Relaxed structures from a DFT study of these cases:
- a regular Si-Si bond with added H and Cl near the interface of SiO2 on Si(001) (model 2)
- a regular Si-Si bond near the interface of SiO2 on Si(001) (model 2)

They can include metastable forms and reference structures, such as a clean host or a free molecule. Learned potentials proposed many of the starting structures, and made any amorphous part.

A periodic cell (ClH7O84Si167), relaxed in r2SCAN:
259
Lattice="12.1738 0 0 0 12.1738 0 0.0833 -0.0539 29.9199" pbc="T T T"
H 12.092 8.195 0.059
Si 9.046 6.972 0.206
Si 7 10.765 0.528
Si 4.071 5.245 0.658
O 7.82 7.946 0.656
Si 0.902 0.419 0.816
O 8.579 5.587 0.907
O 3.784 6.789 1.046
H 3.497 1.238 1.075
Si 10.035 3.021 1.091
Si 11.133 7.771 1.094
O 2.004 11.427 1.139
Si 4.879 1.77 1.204
Si 12.171 4.112 1.23
Si 10.873 11.658 1.248
Si 7.274 8.854 1.928
O 2.933 9.098 1.877
Si 6.107 0.062 2.203
Si 8.694 4.603 2.213
Si 1.094 2.339 2.3
Si 4.691 3.759 2.365
Si 3.487 7.647 2.404
Si 2.469 10.565 2.449
Si 9.877 1.158 2.475
Si 12.011 6.08 2.467
Si 10.948 9.671 2.46
Si 6.696 4.274 3.518
Si 5.54 7.997 3.487
Si 7.884 0.668 3.63
Si 8.984 9.198 3.613
Si 4.311 11.496 3.603
Si 2.915 3.002 3.677
Si 1.75 6.678 3.704
Si 10.224 5.466 3.814
Si 0.59 10.23 3.822
Si 11.601 1.817 3.871
Si 6.075 6.119 4.88
Si 3.629 1.157 4.968
Si 7.259 2.482 4.984
Si 2.338 4.834 5.042
Si 9.584 7.356 5.035
Si 4.89 9.708 5
Si 8.44 10.999 5.013
Si 12.172 12.11 5.123
Si 10.919 3.66 5.15
Si 1.168 8.432 5.158
Si 5.434 1.825 6.342
Si 4.234 5.47 6.296
Si 1.842 0.561 6.411
Si 9.061 3.035 6.421
Si 7.799 6.694 6.386
Si 11.448 7.888 6.422
Si 3.05 9.089 6.386
Si 6.651 10.354 6.396
Si 10.285 11.544 6.396
Si 0.565 4.269 6.479
Si 6.037 0.005 7.731
Si 4.812 3.648 7.709
Si 3.613 7.262 7.726
Si 7.217 8.512 7.749
Si 9.691 1.196 7.759
Si 1.194 2.395 7.766
Si 8.444 4.872 7.758
Si 12.087 6.088 7.807
Si 10.884 9.729 7.768
Si 2.425 10.91 7.756
Si 7.871 0.573 9.096
Si 11.538 1.775 9.124
Si 2.998 3.03 9.125
Si 6.619 4.244 9.103
Si 10.27 5.452 9.148
Si 1.772 6.712 9.116
Si 5.392 7.908 9.107
Si 9.054 9.088 9.093
Si 0.568 10.325 9.105
Si 4.221 11.569 9.105
Si 7.223 2.385 10.436
Si 6.017 6.092 10.45
Si 8.464 10.903 10.444
Si 3.585 1.181 10.498
Si 10.901 3.601 10.471
Si 2.37 4.874 10.461
Si 9.687 7.306 10.484
Si 1.158 8.53 10.506
Si 4.785 9.744 10.46
Si 12.154 12.122 10.508
Si 5.418 1.779 11.834
Si 9.053 2.949 11.778
Si 0.547 4.258 11.828
Si 4.198 5.488 11.813
Si 7.841 6.721 11.794
Si 6.615 10.355 11.783
Si 10.316 11.417 11.808
Si 1.788 0.558 11.929
Si 11.502 7.905 11.882
Si 2.967 9.197 11.861
Si 8.427 4.83 13.04
Si 9.606 1.038 13.076
Si 4.819 3.635 13.138
Si 3.595 7.351 13.132
Si 7.271 8.591 13.144
Si 1.168 2.451 13.19
Si 12.077 6.063 13.216
Si 5.952 12.1 13.212
Si 10.942 9.688 13.343
Si 2.362 10.912 13.41
Si 11.427 1.698 14.33
Si 7.813 0.449 14.503
Si 3.042 3.049 14.543
Si 6.666 4.248 14.453
Si 10.152 5.439 14.471
Si 1.781 6.74 14.477
Si 5.448 7.967 14.45
Si 9.034 9.164 14.629
Si 4.232 11.521 14.761
Si 0.538 10.29 14.876
Si 10.658 3.467 15.636
Si 7.349 2.38 15.695
Si 2.704 5.044 15.75
Si 6.234 6.179 15.726
Si 9.177 7.128 15.791
Si 12.1 0.171 15.989
Si 3.657 1.305 16.009
Si 4.934 9.61 16.089
Si 8.46 10.972 16.099
O 12.161 3.681 16.224
Si 1.317 8.319 16.181
O 7.695 6.658 16.371
H 10.009 7.342 16.981
Si 4.324 6.104 17.073
Si 10.059 0.215 17.203
Si 5.624 2.026 17.159
Si 9.184 2.476 17.161
Si 0.927 4.58 17.184
Si 1.758 0.917 17.347
Si 3.404 8.33 17.374
Si 6.77 10.028 17.546
Si 0.363 6.755 17.781
O 5.624 3.461 17.948
H 2.111 11.901 18.165
O 6.142 0.952 18.261
Si 1.732 2.973 18.637
O 8.858 3.184 18.623
Si 4.502 4.405 18.645
O 10.716 9.836 18.647
O 11.324 7.235 18.741
O 3.287 3.365 18.933
O 3.222 8.75 18.969
Si 6.03 11.705 19.012
Si 10.677 11.381 19.195
Cl 1.833 6.154 19.257
O 8.939 8.046 19.435
Si 10.503 8.441 19.438
Si 7.365 8.49 19.355
O 6.402 7.168 19.475
O 4.517 11.582 19.588
O 12.145 11.773 19.791
O 1.03 2.951 20.093
O 5.01 4.982 20.069
Si 9.045 3.057 20.229
O 7.008 11.73 20.299
O 9.622 11.506 20.429
O 10.632 2.995 20.502
Si 5.527 6.408 20.63
Si 3.146 8.472 20.58
H 7.088 9.267 20.582
O 8.406 1.692 20.783
O 2.339 0.076 20.854
O 11.161 8.69 20.89
Si 8.326 0.102 21.038
O 8.361 4.297 21.023
O 4.249 7.345 21.017
Si 3.736 11.428 20.993
O 1.643 8.191 21.138
Si 12.062 2.785 21.204
Si 0.756 12.127 21.172
O 3.535 9.861 21.301
O 0.098 1.295 21.802
O 11.914 6.432 21.793
Si 0.164 7.994 21.764
O 6.489 5.993 21.875
O 4.616 11.991 22.219
Si 7.415 4.717 22.285
O 0.627 10.957 22.253
O 12.199 3.856 22.387
H 8.237 12.004 22.47
O 6.546 3.413 22.72
Si 12.053 5.345 22.971
O 0.077 8.662 23.245
O 8.285 5.144 23.588
Si 12.208 10.252 23.566
O 1.214 5.776 23.748
Si 4.616 0.111 23.802
O 10.704 10.81 23.78
O 4.957 1.673 23.944
O 10.828 5.445 24.008
Si 6.169 2.702 24.13
O 3.155 11.942 24.409
Si 9.488 4.82 24.626
O 5.726 11.444 24.606
O 7.439 1.913 24.768
O 9.695 3.215 24.774
O 8.22 10.709 24.808
O 5.565 6.441 24.933
O 6.345 8.933 24.949
O 0.959 10.569 24.862
O 3.277 5.132 25.043
Si 9.749 11.139 25.042
O 5.654 3.845 25.138
Si 1.699 5.375 25.218
O 9.731 0.577 25.267
Si 8.916 1.965 25.444
Si 6.734 10.446 25.353
Si 4.794 5.144 25.514
Si 2.391 11.015 25.483
O 0.984 3.964 25.617
Si 6.049 7.659 25.877
O 3.296 9.729 25.868
O 9.217 5.487 26.079
O 1.341 6.598 26.225
O 10.342 10.188 26.208
O 2.889 2.44 26.667
O 7.378 7.261 26.704
O 0.432 1.55 26.82
Si 1.349 2.909 26.8
O 4.876 7.977 26.942
O 2.159 11.777 26.887
O 8.77 2.271 27.023
O 6.654 10.58 26.983
O 4.775 5.238 27.13
H 3.605 2.737 27.238
Si 8.288 6.056 27.274
Si 3.722 9.041 27.282
O 12.025 8.495 27.486
Si 1.11 7.435 27.597
Si 11.138 9.871 27.567
Si 0.902 0.234 27.676
O 7.331 4.849 27.799
O 2.431 8.322 27.934
O 12.023 11.198 27.866
O 5.435 2.968 28.082
O 1.047 3.712 28.154
Si 5.79 4.556 28.172
O 5.492 0.34 28.25
O 4.385 10.115 28.311
Si 5.809 10.912 28.353
O 9.261 0.164 28.474
Si 8.867 1.737 28.529
O 9.158 6.64 28.514
O 9.994 9.795 28.741
O 0.926 6.301 28.756
Si 5.854 1.714 29.035
O 1.256 0.76 29.171
O 7.449 1.845 29.293
Si 1.286 4.796 29.307
O 9.877 2.65 29.399
O 5.482 5.153 29.634
Si 9.372 11.102 29.56
O 2.871 4.69 29.713

A periodic cell (ClH7O84Si167, charge +2), relaxed in r2SCAN:
259
Lattice="12.1738 0 0 0 12.1738 0 0.0833 -0.0539 29.9199" pbc="T T T"
H 12.134 8.18 0.067
Si 9.07 6.936 0.18
Si 7.021 10.747 0.514
Si 4.112 5.235 0.644
O 7.856 7.914 0.66
Si 0.928 0.405 0.817
O 8.614 5.555 0.9
H 3.526 1.223 1.084
Si 10.075 2.998 1.091
O 3.839 6.778 1.059
Si 11.157 7.743 1.077
Si 4.911 1.753 1.19
Si 0.037 4.088 1.211
O 2.024 11.408 1.151
Si 10.897 11.639 1.25
Si 7.305 8.836 1.908
O 2.955 9.075 1.904
Si 6.136 0.04 2.192
Si 8.728 4.579 2.209
Si 1.128 2.322 2.302
Si 4.729 3.741 2.353
Si 3.524 7.627 2.409
Si 10.966 9.638 2.449
Si 9.903 1.132 2.482
Si 12.043 6.054 2.454
Si 2.493 10.547 2.453
Si 6.728 4.251 3.517
Si 5.58 7.977 3.504
Si 7.91 0.644 3.633
Si 9.006 9.172 3.621
Si 4.347 11.48 3.607
Si 2.956 2.983 3.67
Si 1.771 6.644 3.709
Si 10.259 5.44 3.812
Si 0.601 10.206 3.829
Si 11.632 1.802 3.87
Si 6.113 6.096 4.884
Si 3.665 1.137 4.972
Si 7.288 2.458 4.986
Si 2.381 4.804 5.046
Si 9.614 7.324 5.029
Si 4.917 9.686 5.003
Si 8.464 10.973 5.015
Si 0.019 12.084 5.126
Si 10.954 3.638 5.156
Si 1.198 8.401 5.154
Si 4.267 5.452 6.305
Si 1.874 0.547 6.408
Si 5.469 1.808 6.35
Si 9.088 3.015 6.421
Si 7.826 6.678 6.402
Si 11.464 7.864 6.428
Si 3.072 9.068 6.395
Si 6.678 10.339 6.406
Si 10.31 11.523 6.407
Si 0.597 4.248 6.483
Si 4.852 3.629 7.717
Si 3.647 7.237 7.737
Si 6.069 12.157 7.743
Si 9.72 1.175 7.764
Si 1.23 2.37 7.77
Si 8.479 4.85 7.76
Si 12.123 6.065 7.807
Si 7.244 8.497 7.761
Si 10.906 9.697 7.775
Si 2.443 10.882 7.761
Si 7.904 0.561 9.11
Si 11.566 1.761 9.125
Si 3.033 3.015 9.123
Si 6.651 4.23 9.118
Si 1.792 6.699 9.121
Si 5.416 7.894 9.128
Si 9.07 9.088 9.117
Si 0.588 10.31 9.11
Si 4.253 11.547 9.106
Si 10.29 5.439 9.15
Si 3.628 1.157 10.485
Si 7.271 2.373 10.45
Si 10.936 3.586 10.47
Si 2.395 4.853 10.459
Si 6.057 6.073 10.467
Si 9.702 7.285 10.485
Si 1.176 8.507 10.511
Si 4.814 9.722 10.489
Si 8.498 10.903 10.482
Si 12.168 12.099 10.513
Si 5.459 1.755 11.831
Si 9.093 2.95 11.807
Si 0.563 4.254 11.832
Si 4.212 5.472 11.812
Si 7.863 6.709 11.83
Si 6.648 10.351 11.815
Si 1.83 0.527 11.889
Si 11.501 7.913 11.867
Si 2.976 9.18 11.871
Si 10.341 11.444 11.861
Si 1.233 2.412 13.137
Si 4.863 3.614 13.112
Si 8.485 4.821 13.083
Si 3.6 7.317 13.144
Si 9.677 1.081 13.159
Si 12.058 6.069 13.198
Si 7.297 8.57 13.182
Si 6.011 12.103 13.244
Si 10.941 9.668 13.355
Si 2.389 10.902 13.4
Si 11.561 1.712 14.387
Si 3.075 3.003 14.496
Si 6.674 4.231 14.454
Si 10.195 5.427 14.536
Si 1.736 6.742 14.456
Si 5.436 7.961 14.454
Si 7.856 0.493 14.577
Si 9.054 9.148 14.685
Si 0.554 10.284 14.846
Si 4.268 11.495 14.752
Si 10.907 3.498 15.688
Si 2.542 4.948 15.672
Si 6.162 6.134 15.713
Si 7.399 2.441 15.783
Si 9.13 7.088 15.87
Si 12.128 0.119 16.009
Si 3.688 1.266 15.982
Si 1.333 8.357 16.146
Si 4.956 9.588 16.1
Si 8.491 10.977 16.157
O 7.617 6.612 16.36
Si 0.565 4.327 16.812
Si 4.178 6.024 17.03
H 9.841 7.321 17.127
Si 10.096 0.267 17.245
Si 5.622 1.998 17.193
Si 9.319 2.565 17.168
O 11.851 5.691 17.186
Si 1.795 0.847 17.323
Si 3.397 8.31 17.347
Si 6.792 9.96 17.558
Si 0.246 7.058 17.83
O 5.436 3.357 18.069
O 6.186 0.869 18.204
H 2.172 11.88 18.194
Si 1.492 2.939 18.456
O 9.104 3.337 18.613
Si 4.308 4.364 18.66
O 11.308 7.684 18.775
O 2.985 3.444 18.884
O 3.186 8.722 18.931
O 10.277 10.068 18.93
Si 6.072 11.644 19.002
Cl 1.623 6.145 19.124
Si 7.25 8.415 19.417
Si 10.605 11.601 19.359
O 6.287 7.088 19.474
O 8.828 8.006 19.614
Si 10.323 8.622 19.63
O 4.568 11.557 19.593
O 0.544 2.944 19.759
O 12.152 11.771 19.848
O 4.803 4.958 20.075
Si 8.931 3.159 20.227
O 7.111 11.641 20.245
O 7.997 1.88 20.512
Si 3.067 8.483 20.549
Si 5.38 6.364 20.639
H 6.855 9.212 20.597
O 9.688 12.025 20.626
O 2.386 0.089 20.816
O 10.371 2.862 20.883
Si 8.2 0.362 21.029
O 8.253 4.44 20.952
O 4.115 7.32 21.004
O 1.533 8.26 21.027
Si 3.761 11.413 20.988
O 11.034 8.819 21.058
Si 0.815 -0.006 21.195
Si 11.951 2.798 21.169
O 3.504 9.852 21.269
O 0.235 1.38 21.789
O 11.869 6.52 21.786
Si 0.114 8.078 21.79
O 6.323 5.965 21.898
O 0.144 3.961 22.201
O 4.646 11.94 22.222
Si 7.354 4.761 22.28
O 0.698 11.035 22.315
H 8.028 0.241 22.476
O 6.589 3.4 22.733
Si 12.062 5.38 22.906
O 0.158 8.717 23.28
O 8.261 5.212 23.548
Si 0.078 10.306 23.604
O 1.195 5.81 23.728
Si 4.633 0.101 23.8
O 10.736 10.839 23.786
O 4.956 1.669 23.901
O 10.822 5.378 23.927
Si 6.162 2.695 24.131
O 3.174 11.941 24.413
Si 9.465 4.829 24.57
O 5.745 11.456 24.621
O 9.626 3.22 24.726
O 7.398 1.895 24.82
O 8.24 10.701 24.784
O 5.583 6.434 24.935
O 6.351 8.934 24.936
O 0.968 10.613 24.924
O 3.269 5.167 25.017
Si 9.761 11.15 25.037
O 5.623 3.842 25.121
Si 1.688 5.39 25.19
O 9.72 0.586 25.267
Si 6.756 10.442 25.34
Si 8.896 1.969 25.442
Si 4.781 5.15 25.501
Si 2.422 11.034 25.51
O 0.984 3.972 25.591
Si 6.066 7.66 25.867
O 3.317 9.737 25.88
O 9.232 5.502 26.031
O 1.333 6.6 26.216
O 10.351 10.206 26.212
O 2.915 2.456 26.597
O 7.401 7.276 26.695
O 0.46 1.554 26.818
Si 1.376 2.915 26.761
O 4.897 7.969 26.941
O 2.211 11.796 26.92
O 8.807 2.284 27.027
O 6.688 10.568 26.976
O 4.76 5.223 27.122
H 3.631 2.721 27.183
Si 8.303 6.054 27.234
Si 3.743 9.031 27.282
O 12.045 8.5 27.49
Si 1.126 7.435 27.587
Si 11.165 9.879 27.555
Si 0.93 0.242 27.677
O 7.337 4.849 27.752
O 2.452 8.31 27.934
O 12.051 11.203 27.868
O 5.458 2.957 28.07
O 1.106 3.711 28.131
Si 5.803 4.55 28.14
O 5.523 0.328 28.248
O 4.414 10.1 28.319
Si 5.832 10.9 28.332
O 9.285 0.159 28.478
Si 8.895 1.735 28.523
O 9.174 6.61 28.496
O 10.027 9.789 28.742
O 0.946 6.298 28.754
Si 5.886 1.708 29.017
O 1.271 0.763 29.183
O 7.478 1.841 29.294
Si 1.321 4.793 29.282
O 9.911 2.629 29.409
Si 9.398 11.09 29.548
O 5.513 5.139 29.616
O 2.895 4.693 29.729

A periodic cell (ClH7O84Si167, charge +2), relaxed in r2SCAN:
259
Lattice="12.1738 0 0 0 12.1738 0 0.0833 -0.0539 29.9199" pbc="T T T"
H 12.135 8.184 0.067
Si 9.07 6.941 0.191
Si 7.025 10.751 0.52
Si 4.116 5.242 0.653
O 7.858 7.925 0.664
Si 0.936 0.409 0.807
O 8.608 5.567 0.917
H 3.527 1.232 1.1
Si 10.071 3.002 1.073
O 3.856 6.789 1.064
Si 11.16 7.748 1.081
O 2.034 11.415 1.15
Si 4.915 1.757 1.193
Si 0.034 4.09 1.201
Si 10.906 11.643 1.249
Si 7.309 8.846 1.914
O 2.966 9.087 1.907
Si 6.142 0.049 2.195
Si 8.733 4.58 2.214
Si 1.134 2.329 2.292
Si 4.739 3.749 2.356
Si 12.05 6.056 2.45
Si 3.533 7.638 2.412
Si 9.91 1.141 2.473
Si 10.975 9.645 2.451
Si 2.502 10.558 2.454
Si 6.735 4.264 3.523
Si 5.587 7.992 3.509
Si 7.919 0.658 3.628
Si 9.013 9.184 3.622
Si 4.354 11.494 3.609
Si 2.96 2.996 3.667
Si 1.776 6.654 3.708
Si 10.267 5.446 3.812
Si 0.608 10.217 3.829
Si 11.639 1.811 3.862
Si 6.125 6.115 4.887
Si 3.674 1.154 4.971
Si 7.3 2.472 4.985
Si 2.391 4.817 5.046
Si 9.626 7.336 5.026
Si 4.924 9.702 5.005
Si 8.472 10.989 5.011
Si 0.028 12.097 5.123
Si 10.967 3.646 5.154
Si 1.208 8.413 5.155
Si 5.481 1.827 6.347
Si 4.279 5.476 6.303
Si 1.885 0.562 6.406
Si 9.099 3.03 6.42
Si 7.839 6.702 6.406
Si 11.47 7.882 6.427
Si 3.079 9.088 6.396
Si 6.687 10.359 6.404
Si 10.316 11.541 6.402
Si 0.606 4.262 6.482
Si 6.079 0.003 7.739
Si 4.872 3.656 7.708
Si 3.662 7.262 7.737
Si 9.728 1.191 7.763
Si 1.239 2.384 7.768
Si 8.496 4.871 7.756
Si 12.133 6.083 7.804
Si 7.264 8.528 7.766
Si 10.908 9.72 7.771
Si 2.457 10.904 7.764
Si 7.914 0.571 9.109
Si 11.572 1.779 9.124
Si 3.051 3.043 9.103
Si 6.671 4.25 9.117
Si 1.801 6.727 9.112
Si 5.434 7.92 9.127
Si 9.083 9.126 9.138
Si 0.586 10.346 9.098
Si 4.271 11.566 9.109
Si 10.298 5.467 9.151
Si 7.283 2.383 10.439
Si 2.411 4.877 10.438
Si 3.645 1.196 10.466
Si 10.943 3.609 10.462
Si 6.086 6.102 10.46
Si 9.709 7.313 10.493
Si 1.172 8.545 10.486
Si 4.858 9.75 10.497
Si 8.522 10.944 10.518
Si 12.17 12.122 10.523
Si 5.476 1.766 11.825
Si 9.104 2.951 11.796
Si 0.575 4.289 11.808
Si 4.233 5.492 11.783
Si 2.974 9.236 11.818
Si 1.841 0.595 11.861
Si 7.877 6.73 11.852
Si 11.508 7.961 11.863
Si 6.694 10.349 11.863
Si 10.358 11.497 11.92
Si 1.237 2.465 13.132
Si 4.873 3.63 13.092
Si 8.457 4.799 13.059
Si 3.582 7.359 13.055
Si 9.733 1.162 13.231
Si 12.055 6.1 13.164
Si 7.341 8.569 13.262
Si 2.428 10.981 13.335
Si 6.046 12.129 13.258
Si 10.951 9.692 13.393
Si 1.75 6.783 14.393
Si 5.37 8.007 14.395
Si 11.606 1.875 14.494
Si 3.084 3.036 14.473
Si 6.665 4.225 14.463
Si 10.184 5.406 14.469
Si 7.888 0.528 14.598
Si 4.284 11.52 14.744
Si 9.12 9.118 14.826
Si 0.612 10.406 14.762
Si 2.544 4.987 15.629
Si 6.044 6.163 15.625
Si 7.41 2.461 15.829
Si 10.964 3.679 15.855
Si 9.097 6.922 15.923
Si 12.18 0.193 16.019
Si 3.691 1.299 15.956
Si 1.437 8.515 15.977
O 7.463 6.827 16.13
H 10.995 7.242 16.1
Si 4.967 9.609 16.101
Si 8.53 11.017 16.183
Si 0.686 4.516 16.973
Si 4.134 6.038 17.023
Si 10.141 0.315 17.245
Si 5.594 2.015 17.199
Si 9.337 2.593 17.213
Si 12.003 7.414 17.209
Si 3.384 8.307 17.302
Si 1.835 0.912 17.354
Si 6.816 10.001 17.547
O 0.377 5.97 17.709
Cl 9.426 5.929 17.76
O 5.34 3.384 18.034
H 2.224 11.941 18.215
O 6.08 0.911 18.274
O 11.306 8.146 18.44
Si 1.506 2.99 18.522
O 9.055 3.173 18.726
Si 4.291 4.42 18.702
O 3.095 8.602 18.89
O 2.934 3.593 19.049
Si 6.08 11.651 19.016
O 10.041 10.259 19.107
Si 7.28 8.472 19.418
Si 10.58 11.747 19.413
O 6.34 7.129 19.462
O 8.852 8.071 19.642
Si 10.315 8.749 19.555
O 4.598 11.426 19.631
O 0.479 2.943 19.768
O 12.152 11.8 19.848
O 4.917 4.98 20.075
O 7.174 11.687 20.211
Si 8.902 3.15 20.345
Si 3.027 8.385 20.503
Si 5.452 6.401 20.633
H 6.852 9.265 20.59
O 9.729 0.097 20.687
O 2.407 0.094 20.819
O 7.914 1.948 20.761
O 1.538 7.927 20.923
O 11.133 8.767 20.929
O 10.355 2.905 20.994
O 8.258 4.489 20.99
O 4.165 7.328 20.973
Si 3.726 11.328 20.989
Si 8.187 0.395 21.105
Si 0.83 -0.002 21.194
Si 11.942 2.794 21.212
O 3.3 9.794 21.222
Si 0.122 7.96 21.712
O 0.251 1.373 21.806
O 11.763 6.441 21.789
O 6.369 6.047 21.921
O 4.636 11.766 22.239
O 0.192 3.925 22.259
Si 7.36 4.816 22.318
O 0.703 11.023 22.292
H 7.994 0.102 22.525
O 6.548 3.482 22.763
Si 12.049 5.346 22.933
O 0.208 8.668 23.172
O 8.273 5.231 23.593
Si 0.097 10.242 23.555
O 1.183 5.836 23.723
Si 4.641 0.043 23.788
O 4.982 1.613 23.787
O 10.747 10.753 23.771
O 10.84 5.335 23.986
Si 6.134 2.679 24.108
O 3.18 11.927 24.419
Si 9.468 4.803 24.605
O 5.753 11.435 24.646
O 9.613 3.191 24.724
O 7.381 1.883 24.787
O 8.245 10.642 24.77
O 6.34 8.899 24.94
O 0.988 10.536 24.88
O 3.26 5.2 25.014
O 5.619 6.37 24.951
Si 9.765 11.106 25.009
O 5.537 3.757 25.143
O 9.701 0.548 25.212
Si 1.678 5.409 25.184
Si 6.763 10.404 25.343
Si 8.877 1.931 25.416
Si 4.766 5.113 25.51
Si 2.418 10.999 25.493
O 0.986 3.984 25.587
Si 6.071 7.619 25.869
O 3.332 9.719 25.878
O 9.243 5.463 26.072
O 1.317 6.613 26.213
O 10.35 10.196 26.212
O 2.918 2.445 26.563
Si 1.385 2.917 26.747
O 7.41 7.259 26.702
O 0.461 1.56 26.813
O 4.891 7.929 26.932
O 2.181 11.769 26.895
O 8.786 2.233 27.004
O 6.708 10.54 26.98
H 3.639 2.7 27.148
O 4.741 5.195 27.13
Si 8.302 6.035 27.253
Si 3.753 9.007 27.278
O 12.047 8.507 27.501
Si 1.123 7.438 27.59
Si 11.16 9.88 27.559
Si 0.923 0.24 27.665
O 7.326 4.833 27.759
O 2.455 8.304 27.935
O 12.032 11.214 27.869
O 5.448 2.94 28.076
O 1.141 3.709 28.125
Si 5.791 4.533 28.147
O 5.525 0.308 28.245
O 4.433 10.071 28.314
Si 5.845 10.88 28.33
O 9.289 0.149 28.484
Si 8.887 1.721 28.513
O 9.17 6.6 28.511
O 10.024 9.783 28.748
O 0.944 6.296 28.751
Si 5.881 1.689 29.016
O 1.282 0.756 29.17
O 7.473 1.827 29.289
Si 1.326 4.793 29.279
O 9.897 2.634 29.39
O 5.511 5.133 29.619
Si 9.401 11.085 29.556
O 2.892 4.705 29.748
